Relaxed structures from a DFT study of Pt on Mo's site at the 1/2⟨111⟩ 71° mixed dislocation in Mo (Im-3m)

They can include metastable forms and reference structures, such as a clean host or a free molecule. Learned potentials proposed many of the starting structures, and made any amorphous part.

The defect in the dipole's cell (Mo608Pt), relaxed in PBEsol with the first 426 atoms held:
609
Lattice="37.2058 0 -0.4518 1.2365 31.0146 0.4354 0 0 8.1315" pbc="T T T"
Mo 36.503 13.11 -0.17
Mo 32.739 15.192 -0.154
Mo 25.064 1.937 -0.149
Mo 32.927 1.933 -0.083
Mo 28.993 4.07 -0.117
Mo 36.82 4.25 -0.085
Mo 21.181 4.267 -0.144
Mo 25.13 6.333 -0.12
Mo 32.86 6.316 -0.112
Mo 17.371 6.608 -0.111
Mo 28.992 8.49 -0.117
Mo 36.648 8.634 -0.127
Mo 21.357 8.67 -0.1
Mo 32.789 10.741 -0.128
Mo 25.204 10.775 -0.101
Mo 28.992 12.929 -0.115
Mo 21.506 13.174 -0.055
Mo 25.257 15.262 -0.067
Mo 13.905 9.036 0.001
Mo 17.725 11.089 -0.047
Mo 21.602 17.72 0.013
Mo 25.364 19.785 -0.009
Mo 10.41 11.468 0.111
Mo 25.914 24.302 0.098
Mo 22.092 26.64 0.133
Mo 6.924 9.01 0.228
Mo 2.95 15.581 0.2
Mo 26.207 28.594 0.22
Mo 22.271 30.952 0.219
Mo 3.434 6.584 0.337
Mo 3.089 11.046 0.273
Mo 30.236 26.26 0.323
Mo 30.23 30.675 0.32
Mo 3.693 2.279 0.429
Mo 7.634 4.643 0.438
Mo 34.261 28.602 0.422
Mo 38.205 30.953 0.424
Mo 34.562 24.32 0.545
Mo 11.747 2.535 0.604
Mo 19.779 2.158 0.719
Mo 15.888 4.507 0.737
Mo 11.963 6.821 0.708
Mo 35.222 15.301 0.719
Mo 35.098 19.82 0.652
Mo 31.366 21.813 0.748
Mo 27.685 1.873 0.775
Mo 35.569 2.031 0.842
Mo 31.592 4.093 0.797
Mo 23.794 4.17 0.767
Mo 27.705 6.286 0.785
Mo 35.445 6.386 0.794
Mo 19.969 6.503 0.786
Mo 31.546 8.502 0.784
Mo 23.896 8.584 0.795
Mo 16.336 8.886 0.841
Mo 27.727 10.72 0.792
Mo 35.31 10.815 0.764
Mo 20.198 10.967 0.831
Mo 31.505 12.939 0.774
Mo 23.987 13.062 0.827
Mo 27.742 15.172 0.808
Mo 31.481 17.376 0.753
Mo 27.792 19.628 0.838
Mo 20.321 15.509 0.894
Mo 24.059 17.587 0.887
Mo 24.305 22.133 0.948
Mo 9.275 9.206 1.041
Mo 12.848 11.391 0.952
Mo 1.182 26.657 0.961
Mo 5.542 11.198 1.137
Mo 1.664 17.777 1.082
Mo 28.678 24.198 1.081
Mo 24.753 26.512 1.052
Mo 20.862 28.861 1.069
Mo 24.936 30.825 1.146
Mo 6.079 6.699 1.244
Mo 1.978 8.735 1.219
Mo 1.771 13.242 1.159
Mo 28.894 28.484 1.185
Mo 2.253 4.361 1.279
Mo 32.871 30.719 1.268
Mo 2.436 0.066 1.365
Mo 6.379 2.417 1.367
Mo 33.007 26.376 1.351
Mo 36.948 28.74 1.36
Mo 10.405 4.759 1.465
Mo 37.551 19.973 1.516
Mo 37.207 24.435 1.452
Mo 18.37 0.067 1.57
Mo 22.428 2.039 1.639
Mo 14.434 2.425 1.569
Mo 37.691 15.438 1.589
Mo 33.953 17.482 1.607
Mo 33.717 22.009 1.561
Mo 30.302 1.872 1.702
Mo 26.396 4.1 1.68
Mo 34.199 4.157 1.712
Mo 18.549 4.379 1.656
Mo 30.28 6.28 1.691
Mo 22.553 6.41 1.687
Mo 14.726 6.717 1.691
Mo 26.442 8.519 1.693
Mo 34.1 8.553 1.686
Mo 18.83 8.77 1.719
Mo 30.258 10.707 1.687
Mo 22.694 10.862 1.719
Mo 26.483 12.975 1.71
Mo 34.012 13.005 1.66
Mo 30.241 15.144 1.683
Mo 30.231 19.551 1.678
Mo 15.277 11.234 1.798
Mo 19.039 13.299 1.776
Mo 22.786 15.382 1.77
Mo 26.517 17.452 1.752
Mo 22.916 19.93 1.836
Mo 26.736 21.983 1.788
Mo 11.562 9.219 1.891
Mo 23.269 24.411 1.9
Mo 7.973 11.368 1.982
Mo 4.231 13.387 2.03
Mo 27.464 26.366 2.005
Mo 23.527 28.731 1.992
Mo 0.83 6.478 2.149
Mo 4.482 8.855 2.097
Mo 0.609 10.919 2.105
Mo 27.591 30.718 2.084
Mo 1.02 2.149 2.216
Mo 4.919 4.491 2.198
Mo 8.834 6.815 2.218
Mo 31.571 28.487 2.169
Mo 35.532 30.827 2.206
Mo 9.07 2.532 2.331
Mo 31.807 24.203 2.282
Mo 35.722 26.528 2.302
Mo 36.159 22.164 2.403
Mo 17.114 2.289 2.507
Mo 13.177 4.653 2.495
Mo 36.503 13.11 2.54
Mo 36.41 17.632 2.47
Mo 32.668 19.651 2.517
Mo 25.064 1.937 2.562
Mo 32.927 1.933 2.628
Mo 28.993 4.07 2.593
Mo 36.82 4.25 2.625
Mo 21.181 4.267 2.567
Mo 25.13 6.333 2.59
Mo 32.86 6.316 2.599
Mo 17.371 6.608 2.6
Mo 28.992 8.49 2.594
Mo 36.648 8.634 2.584
Mo 21.357 8.67 2.61
Mo 32.789 10.741 2.583
Mo 25.204 10.775 2.61
Mo 28.992 12.929 2.596
Mo 32.739 15.192 2.556
Mo 25.257 15.262 2.644
Mo 28.991 17.365 2.607
Mo 29.079 21.8 2.609
Mo 13.905 9.036 2.712
Mo 17.725 11.089 2.663
Mo 21.506 13.174 2.656
Mo 21.602 17.72 2.723
Mo 25.364 19.785 2.702
Mo 2.414 28.87 2.735
Mo 10.41 11.467 2.822
Mo 25.915 24.302 2.808
Mo 22.092 26.64 2.843
Mo 6.924 9.01 2.939
Mo 2.95 15.581 2.911
Mo 26.207 28.594 2.931
Mo 22.271 30.952 2.93
Mo 3.434 6.584 3.047
Mo 3.089 11.046 2.983
Mo 30.236 26.26 3.034
Mo 30.23 30.675 3.031
Mo 3.693 2.279 3.139
Mo 7.634 4.643 3.148
Mo 34.261 28.602 3.132
Mo 38.205 30.953 3.135
Mo 11.747 2.535 3.315
Mo 34.562 24.32 3.256
Mo 19.779 2.158 3.43
Mo 15.888 4.507 3.448
Mo 11.963 6.821 3.419
Mo 35.222 15.301 3.429
Mo 35.098 19.82 3.363
Mo 27.685 1.873 3.485
Mo 31.592 4.093 3.508
Mo 23.794 4.17 3.477
Mo 27.705 6.286 3.495
Mo 35.445 6.386 3.505
Mo 19.969 6.503 3.497
Mo 31.546 8.502 3.495
Mo 23.896 8.584 3.505
Mo 27.727 10.72 3.502
Mo 35.31 10.815 3.475
Mo 20.198 10.967 3.542
Mo 31.505 12.939 3.485
Mo 23.987 13.062 3.537
Mo 27.742 15.172 3.518
Mo 31.481 17.376 3.464
Mo 27.792 19.628 3.548
Mo 31.366 21.813 3.458
Mo 35.569 2.031 3.553
Mo 16.336 8.886 3.552
Mo 20.321 15.509 3.605
Mo 24.059 17.587 3.598
Mo 12.848 11.391 3.662
Mo 24.305 22.133 3.658
Mo 1.182 26.657 3.671
Mo 9.274 9.205 3.752
Mo 5.542 11.198 3.848
Mo 1.664 17.777 3.792
Mo 28.677 24.197 3.791
Mo 24.753 26.512 3.762
Mo 20.862 28.861 3.78
Mo 1.978 8.735 3.929
Mo 1.771 13.242 3.869
Mo 28.894 28.484 3.895
Mo 24.936 30.825 3.857
Mo 2.253 4.361 3.99
Mo 6.079 6.699 3.954
Mo 32.871 30.719 3.978
Mo 2.436 0.066 4.075
Mo 6.379 2.417 4.078
Mo 33.007 26.376 4.062
Mo 36.948 28.74 4.071
Mo 10.405 4.759 4.176
Mo 37.551 19.973 4.227
Mo 37.207 24.435 4.163
Mo 18.37 0.067 4.28
Mo 22.428 2.039 4.349
Mo 14.434 2.425 4.279
Mo 37.691 15.438 4.299
Mo 33.953 17.482 4.318
Mo 33.717 22.009 4.271
Mo 30.302 1.872 4.413
Mo 26.396 4.1 4.39
Mo 34.199 4.157 4.423
Mo 18.549 4.379 4.367
Mo 30.28 6.28 4.402
Mo 22.553 6.41 4.398
Mo 14.726 6.717 4.402
Mo 26.442 8.519 4.404
Mo 34.1 8.553 4.396
Mo 18.83 8.77 4.429
Mo 30.258 10.707 4.397
Mo 22.694 10.862 4.429
Mo 26.483 12.975 4.42
Mo 34.012 13.005 4.37
Mo 30.241 15.144 4.393
Mo 30.231 19.551 4.388
Mo 15.277 11.234 4.509
Mo 19.039 13.299 4.487
Mo 22.786 15.382 4.48
Mo 26.517 17.452 4.462
Mo 22.916 19.93 4.547
Mo 26.736 21.983 4.498
Mo 11.562 9.219 4.602
Mo 23.269 24.411 4.61
Mo 7.973 11.368 4.693
Mo 4.231 13.387 4.741
Mo 27.464 26.366 4.715
Mo 23.527 28.731 4.703
Mo 4.482 8.855 4.808
Mo 0.609 10.919 4.816
Mo 27.591 30.718 4.794
Mo 1.02 2.149 4.926
Mo 4.919 4.491 4.909
Mo 0.83 6.478 4.86
Mo 8.834 6.815 4.928
Mo 31.571 28.487 4.879
Mo 35.532 30.827 4.917
Mo 9.07 2.532 5.041
Mo 31.806 24.204 4.992
Mo 35.722 26.528 5.012
Mo 36.159 22.164 5.113
Mo 17.114 2.289 5.218
Mo 13.177 4.653 5.205
Mo 36.41 17.632 5.18
Mo 32.668 19.651 5.228
Mo 25.064 1.937 5.272
Mo 32.927 1.933 5.338
Mo 28.993 4.07 5.304
Mo 36.82 4.25 5.336
Mo 21.181 4.267 5.277
Mo 25.13 6.333 5.301
Mo 32.86 6.316 5.309
Mo 17.371 6.608 5.31
Mo 28.992 8.49 5.304
Mo 36.648 8.634 5.294
Mo 21.357 8.67 5.321
Mo 32.788 10.741 5.293
Mo 25.204 10.775 5.32
Mo 28.992 12.929 5.307
Mo 36.503 13.11 5.251
Mo 32.739 15.192 5.267
Mo 28.991 17.365 5.318
Mo 29.079 21.8 5.319
Mo 13.905 9.036 5.422
Mo 17.725 11.089 5.374
Mo 21.506 13.174 5.366
Mo 25.257 15.262 5.354
Mo 21.602 17.721 5.434
Mo 25.364 19.785 5.412
Mo 2.414 28.87 5.445
Mo 10.41 11.467 5.532
Mo 25.914 24.302 5.519
Mo 6.924 9.01 5.649
Mo 2.95 15.581 5.621
Mo 22.092 26.64 5.554
Mo 26.207 28.594 5.641
Mo 22.271 30.952 5.64
Mo 3.089 11.046 5.694
Mo 30.235 26.26 5.744
Mo 30.23 30.675 5.741
Mo 3.693 2.279 5.85
Mo 3.434 6.584 5.758
Mo 34.261 28.602 5.843
Mo 38.205 30.953 5.845
Mo 7.634 4.642 5.859
Mo 11.747 2.535 6.025
Mo 34.561 24.32 5.966
Mo 19.779 2.158 6.14
Mo 11.963 6.821 6.129
Mo 35.222 15.301 6.14
Mo 35.098 19.82 6.073
Mo 27.685 1.873 6.196
Mo 31.592 4.093 6.218
Mo 23.794 4.17 6.188
Mo 15.888 4.507 6.158
Mo 27.705 6.286 6.206
Mo 35.445 6.386 6.215
Mo 19.969 6.503 6.207
Mo 31.546 8.502 6.205
Mo 23.896 8.584 6.216
Mo 27.727 10.72 6.213
Mo 35.31 10.815 6.185
Mo 31.505 12.939 6.195
Mo 23.987 13.062 6.248
Mo 27.742 15.172 6.229
Mo 31.481 17.376 6.174
Mo 31.366 21.813 6.169
Mo 35.569 2.031 6.263
Mo 16.336 8.886 6.262
Mo 20.198 10.967 6.252
Mo 20.321 15.509 6.315
Mo 24.059 17.587 6.308
Mo 27.792 19.628 6.259
Mo 12.848 11.39 6.373
Mo 24.305 22.133 6.369
Mo 1.182 26.657 6.382
Mo 9.274 9.206 6.463
Mo 1.664 17.777 6.503
Mo 28.677 24.197 6.502
Mo 24.753 26.512 6.473
Mo 20.862 28.861 6.49
Mo 1.978 8.735 6.64
Mo 5.542 11.198 6.558
Mo 1.771 13.242 6.58
Mo 28.894 28.484 6.606
Mo 24.936 30.826 6.567
Mo 2.253 4.361 6.7
Mo 6.079 6.699 6.665
Mo 32.871 30.719 6.689
Mo 2.436 0.066 6.786
Mo 6.379 2.417 6.789
Mo 33.007 26.376 6.772
Mo 36.948 28.74 6.781
Mo 10.405 4.758 6.887
Mo 37.551 19.973 6.937
Mo 37.207 24.435 6.873
Mo 18.37 0.067 6.991
Mo 14.434 2.425 6.99
Mo 37.691 15.438 7.009
Mo 33.953 17.482 7.028
Mo 33.717 22.009 6.981
Mo 30.302 1.872 7.124
Mo 22.428 2.039 7.06
Mo 26.396 4.1 7.101
Mo 34.199 4.157 7.134
Mo 18.549 4.379 7.078
Mo 30.28 6.28 7.113
Mo 22.553 6.41 7.109
Mo 14.726 6.717 7.113
Mo 26.442 8.519 7.115
Mo 34.1 8.553 7.107
Mo 18.83 8.77 7.14
Mo 30.258 10.707 7.108
Mo 22.694 10.862 7.14
Mo 26.483 12.975 7.131
Mo 34.012 13.005 7.081
Mo 30.241 15.144 7.104
Mo 30.231 19.551 7.098
Mo 15.277 11.234 7.22
Mo 19.039 13.299 7.198
Mo 22.786 15.382 7.191
Mo 26.517 17.452 7.172
Mo 26.736 21.983 7.208
Mo 11.562 9.219 7.313
Mo 22.916 19.93 7.257
Mo 23.269 24.411 7.32
Mo 7.973 11.368 7.404
Mo 27.464 26.366 7.425
Mo 23.527 28.731 7.413
Mo 4.482 8.855 7.519
Mo 0.609 10.919 7.527
Mo 4.231 13.387 7.452
Mo 27.591 30.718 7.504
Mo 1.02 2.149 7.637
Mo 4.919 4.491 7.62
Mo 0.83 6.478 7.571
Mo 8.834 6.815 7.639
Mo 31.571 28.487 7.589
Mo 35.532 30.827 7.627
Mo 31.807 24.204 7.702
Mo 35.722 26.528 7.722
Mo 9.07 2.532 7.752
Mo 36.159 22.164 7.823
Mo 17.114 2.289 7.929
Mo 13.177 4.653 7.916
Mo 36.41 17.632 7.89
Mo 32.668 19.651 7.938
Mo 28.991 17.365 8.028
Mo 29.078 21.8 8.029
Mo 2.414 28.87 8.156
Mo 14.124 13.566 0.037
Mo 17.856 15.636 0.018
Mo 10.399 15.875 0.106
Mo 21.81 22.249 0.07
Mo 6.689 13.537 0.182
Mo 7.77 0.299 0.521
Mo 15.706 0.194 0.642
Mo 16.582 13.432 0.902
Mo 5.073 28.986 0.947
Mo 9.161 13.643 1.036
Mo 12.898 15.848 0.981
Mo 16.654 17.958 0.962
Mo 9.137 18.08 1.014
Mo 20.442 20.052 0.958
Mo 5.334 20.204 1.024
Mo 12.94 20.252 0.984
Mo 1.457 22.284 1.022
Mo 16.746 22.434 0.992
Mo 9.038 22.518 0.988
Mo 20.671 24.516 1.003
Mo 5.198 24.632 0.994
Mo 12.964 24.783 0.984
Mo 16.845 26.847 1.021
Mo 9.049 26.925 0.99
Mo 12.955 29.143 1.013
Mo 5.419 15.718 1.071
Mo 10.411 0.344 1.468
Mo 19.135 17.845 1.843
Mo 11.65 13.654 1.893
Mo 7.902 15.825 1.944
Mo 15.385 15.755 1.855
Mo 11.65 18.088 1.904
Mo 15.438 20.242 1.89
Mo 7.852 20.276 1.917
Mo 19.286 22.348 1.89
Mo 3.992 22.384 1.914
Pt 11.653 22.53 1.903
Mo 7.779 24.702 1.9
Mo 15.512 24.685 1.908
Mo 3.821 26.769 1.873
Mo 19.46 26.752 1.932
Mo 11.648 26.948 1.905
Mo 7.714 29.087 1.872
Mo 15.578 29.083 1.936
Mo 4.138 17.908 1.959
Mo 5.109 0.192 2.293
Mo 13.05 0.3 2.415
Mo 14.123 13.567 2.748
Mo 17.856 15.637 2.728
Mo 10.401 15.876 2.817
Mo 6.631 18.015 2.839
Mo 14.158 18.043 2.79
Mo 2.827 20.1 2.846
Mo 17.946 20.157 2.78
Mo 10.357 20.264 2.828
Mo 21.811 22.249 2.781
Mo 6.541 22.464 2.815
Mo 14.258 22.499 2.823
Mo 2.606 24.541 2.801
Mo 18.086 24.609 2.812
Mo 10.333 24.786 2.824
Mo 6.444 26.86 2.787
Mo 14.245 26.919 2.82
Mo 10.34 29.144 2.796
Mo 6.688 13.536 2.893
Mo 18.212 28.979 2.859
Mo 7.769 0.301 3.232
Mo 15.705 0.193 3.353
Mo 16.581 13.433 3.612
Mo 9.16 13.642 3.747
Mo 12.9 15.847 3.691
Mo 16.653 17.956 3.672
Mo 9.128 18.064 3.732
Mo 20.445 20.052 3.668
Mo 5.333 20.205 3.735
Mo 12.893 20.338 3.682
Mo 1.458 22.283 3.732
Mo 16.763 22.434 3.712
Mo 9.141 22.516 3.686
Mo 20.673 24.515 3.713
Mo 5.197 24.631 3.704
Mo 12.912 24.69 3.683
Mo 16.846 26.849 3.732
Mo 9.041 26.94 3.708
Mo 5.071 28.988 3.657
Mo 12.956 29.144 3.723
Mo 5.419 15.717 3.781
Mo 10.41 0.342 4.179
Mo 11.649 13.654 4.603
Mo 15.385 15.757 4.565
Mo 19.135 17.846 4.554
Mo 11.651 18.09 4.614
Mo 15.436 20.242 4.601
Mo 7.852 20.278 4.628
Mo 19.282 22.349 4.602
Mo 3.994 22.384 4.625
Mo 7.78 24.7 4.611
Mo 15.511 24.687 4.621
Mo 3.823 26.769 4.584
Mo 19.46 26.751 4.642
Mo 11.65 26.948 4.616
Mo 7.716 29.084 4.585
Mo 15.577 29.081 4.647
Mo 7.903 15.827 4.656
Mo 4.139 17.908 4.67
Mo 11.648 22.527 4.658
Mo 5.11 0.191 5.003
Mo 13.05 0.302 5.125
Mo 17.856 15.637 5.439
Mo 14.124 13.566 5.458
Mo 10.399 15.874 5.528
Mo 14.15 18.058 5.492
Mo 17.949 20.157 5.491
Mo 10.383 20.309 5.525
Mo 21.809 22.249 5.491
Mo 6.559 22.465 5.515
Mo 14.201 22.499 5.519
Mo 2.605 24.541 5.511
Mo 18.089 24.609 5.523
Mo 10.36 24.739 5.52
Mo 6.441 26.862 5.497
Mo 14.235 26.903 5.519
Mo 10.34 29.147 5.507
Mo 6.689 13.537 5.603
Mo 6.629 18.014 5.552
Mo 2.826 20.099 5.555
Mo 18.214 28.98 5.569
Mo 7.77 0.3 5.943
Mo 15.704 0.192 6.064
Mo 16.581 13.433 6.323
Mo 12.899 15.846 6.401
Mo 16.655 17.956 6.381
Mo 9.145 18.095 6.445
Mo 20.443 20.051 6.38
Mo 5.33 20.204 6.445
Mo 12.914 20.296 6.417
Mo 1.459 22.284 6.443
Mo 16.728 22.435 6.425
Mo 9.093 22.516 6.423
Mo 20.672 24.516 6.425
Mo 5.195 24.632 6.414
Mo 12.936 24.733 6.421
Mo 16.848 26.849 6.442
Mo 9.059 26.91 6.421
Mo 5.071 28.987 6.368
Mo 12.955 29.145 6.434
Mo 9.161 13.642 6.458
Mo 5.418 15.718 6.492
Mo 10.412 0.343 6.89
Mo 11.651 13.654 7.313
Mo 15.384 15.757 7.274
Mo 19.135 17.844 7.264
Mo 11.649 18.09 7.324
Mo 15.438 20.243 7.31
Mo 7.854 20.276 7.337
Mo 19.284 22.349 7.31
Mo 3.995 22.384 7.333
Mo 11.649 22.529 7.281
Mo 7.781 24.703 7.32
Mo 15.512 24.683 7.329
Mo 3.821 26.768 7.295
Mo 11.646 26.948 7.325
Mo 7.715 29.086 7.293
Mo 7.902 15.827 7.365
Mo 4.139 17.909 7.38
Mo 19.459 26.752 7.353
Mo 15.576 29.08 7.355
Mo 5.109 0.191 7.714
Mo 13.051 0.302 7.836
Mo 14.167 18.027 8.204
Mo 17.947 20.158 8.201
Mo 6.524 22.465 8.228
Mo 2.604 24.541 8.223
Mo 18.087 24.608 8.233
Mo 6.443 26.862 8.207
Mo 14.254 26.933 8.232
Mo 10.339 29.145 8.218
Mo 6.631 18.014 8.261
Mo 2.825 20.1 8.267
Mo 10.405 20.352 8.261
Mo 14.153 22.5 8.256
Mo 10.384 24.698 8.257
Mo 18.214 28.981 8.28
